Relaxed structures: Pm-3m BaSnO3(100) on Fm-3m PbS(100)

1 cell of BaSnO3(100) on 1 of PbS(100), with [001] along [011]; the film is strained by +1.9% and +1.9% in the plane and −0.9% along its normal. The learned potential PET-MAD placed the film on the substrate, for up to three pairs of terminations. DFT then relaxed up to 6 Å on each side of the interface, with the rest of the substrate held and the rest of the film rigid, and the same atoms of each slab alone.

The interface (5 Ba, 15 O, 8 Pb, 8 S and 5 Sn atoms), relaxed in r2SCAN+rVV10:
41
Lattice="4.2033 0 0 0 4.2033 0 0 0 56" pbc="T T F"
S 0.006 0.008 7.3
Pb 2.106 2.104 7.253
S 2.107 2.099 10.031
Pb 0.003 4.201 10.075
S 0 0 13.184
Pb 2.102 2.102 13.184
Pb 0 0 16.156
S 2.102 2.102 16.156
S 0 0 19.128
Pb 2.102 2.102 19.128
Pb 0 0 22.1
S 2.102 2.102 22.1
Pb 2.098 2.099 24.999
S 0.014 0.011 25.128
S 2.133 2.126 27.853
Pb 0.012 0.012 28.303
O 2.139 0.024 30.366
O 0.031 2.13 30.366
Sn 2.131 2.124 30.363
Ba 0.03 0.023 32.383
O 2.132 2.125 32.392
O 2.134 0.024 34.425
O 0.031 2.126 34.425
Sn 2.133 2.126 34.426
Ba 0.032 0.024 36.461
O 2.134 2.126 36.461
O 2.134 0.024 38.504
O 0.032 2.126 38.504
Sn 2.134 2.126 38.504
Ba 0.032 0.024 40.548
O 2.134 2.126 40.548
O 2.134 0.024 42.592
O 0.032 2.126 42.592
Sn 2.134 2.126 42.592
Ba 0.029 0.021 44.598
O 2.132 2.127 44.634
O 2.134 0.023 46.658
O 0.032 2.124 46.659
Sn 2.133 2.124 46.683
Ba 0.033 0.023 48.545
O 2.129 2.124 48.702

The strained slab of Pm-3m BaSnO3(100) alone (5 Ba, 15 O and 5 Sn atoms), relaxed in r2SCAN+rVV10:
25
Lattice="4.2033 0 0 0 4.2033 0 0 0 32" pbc="T T F"
Sn 2.142 2.134 6.847
O 2.142 0.032 6.854
O 0.04 2.134 6.854
Ba 0.04 0.032 8.802
O 2.142 2.134 8.848
O 2.142 0.033 10.882
O 0.04 2.134 10.882
Sn 2.142 2.134 10.889
Ba 0.04 0.033 12.921
O 2.142 2.135 12.921
O 2.142 0.033 14.964
O 0.04 2.135 14.964
Sn 2.142 2.135 14.964
Ba 0.04 0.033 17.008
O 2.142 2.135 17.008
O 2.142 0.033 19.051
O 0.04 2.135 19.051
Sn 2.142 2.135 19.051
Ba 0.037 0.029 21.058
O 2.141 2.135 21.094
O 2.142 0.031 23.118
O 0.04 2.132 23.118
Sn 2.141 2.132 23.143
Ba 0.042 0.032 25.005
O 2.138 2.133 25.162

The interface (5 Ba, 15 O, 8 Pb, 8 S and 5 Sn atoms), relaxed in r2SCAN+rVV10:
41
Lattice="4.2033 0 0 0 4.2033 0 0 0 56" pbc="T T F"
S 0.006 0.008 7.112
Pb 2.106 2.104 7.066
S 2.107 2.099 9.843
Pb 0.003 4.201 9.887
S 0 0 12.996
Pb 2.102 2.102 12.996
Pb 0 0 15.968
S 2.102 2.102 15.968
S 0 0 18.94
Pb 2.102 2.102 18.94
Pb 0 0 21.912
S 2.102 2.102 21.912
Pb 2.096 2.104 24.886
S 4.2 0.002 24.964
S 2.107 2.101 27.75
Pb 4.179 0.01 27.93
O 4.163 0.016 30.609
Ba 2.062 2.117 30.82
O 2.061 0.016 32.694
Sn 4.163 0.016 32.655
O 4.162 2.118 32.694
O 4.162 0.016 34.705
Ba 2.061 2.118 34.737
O 2.061 0.016 36.742
Sn 4.162 0.016 36.742
O 4.162 2.118 36.742
O 4.162 0.016 38.786
Ba 2.061 2.118 38.786
O 2.061 0.016 40.829
Sn 4.162 0.016 40.829
O 4.162 2.118 40.829
O 4.162 0.016 42.873
Ba 2.061 2.118 42.873
O 2.061 0.015 44.911
Sn 4.163 0.015 44.907
O 4.166 2.118 44.909
O 4.162 0.015 46.945
Ba 2.059 2.114 47.002
O 2.059 0.013 48.946
O 4.166 2.115 48.947
Sn 4.16 0.014 48.95

The strained slab of Pm-3m BaSnO3(100) alone (5 Ba, 15 O and 5 Sn atoms), relaxed in r2SCAN+rVV10:
25
Lattice="4.2033 0 0 0 4.2033 0 0 0 32" pbc="T T F"
O 4.16 0.019 6.844
Ba 2.058 2.12 7.008
O 2.058 0.019 8.893
Sn 4.16 0.019 8.859
O 4.16 2.12 8.893
O 4.16 0.019 10.916
Ba 2.058 2.121 10.943
O 2.059 0.02 12.952
Sn 4.16 0.02 12.952
O 4.16 2.121 12.952
O 4.16 0.02 14.995
Ba 2.059 2.121 14.995
O 2.059 0.02 17.039
Sn 4.16 0.02 17.039
O 4.16 2.121 17.039
O 4.16 0.02 19.082
Ba 2.059 2.121 19.082
O 2.059 0.018 21.12
Sn 4.161 0.019 21.117
O 4.164 2.121 21.119
O 4.16 0.019 23.154
Ba 2.057 2.118 23.212
O 2.057 0.017 25.156
Sn 4.158 0.018 25.16
O 4.164 2.119 25.157
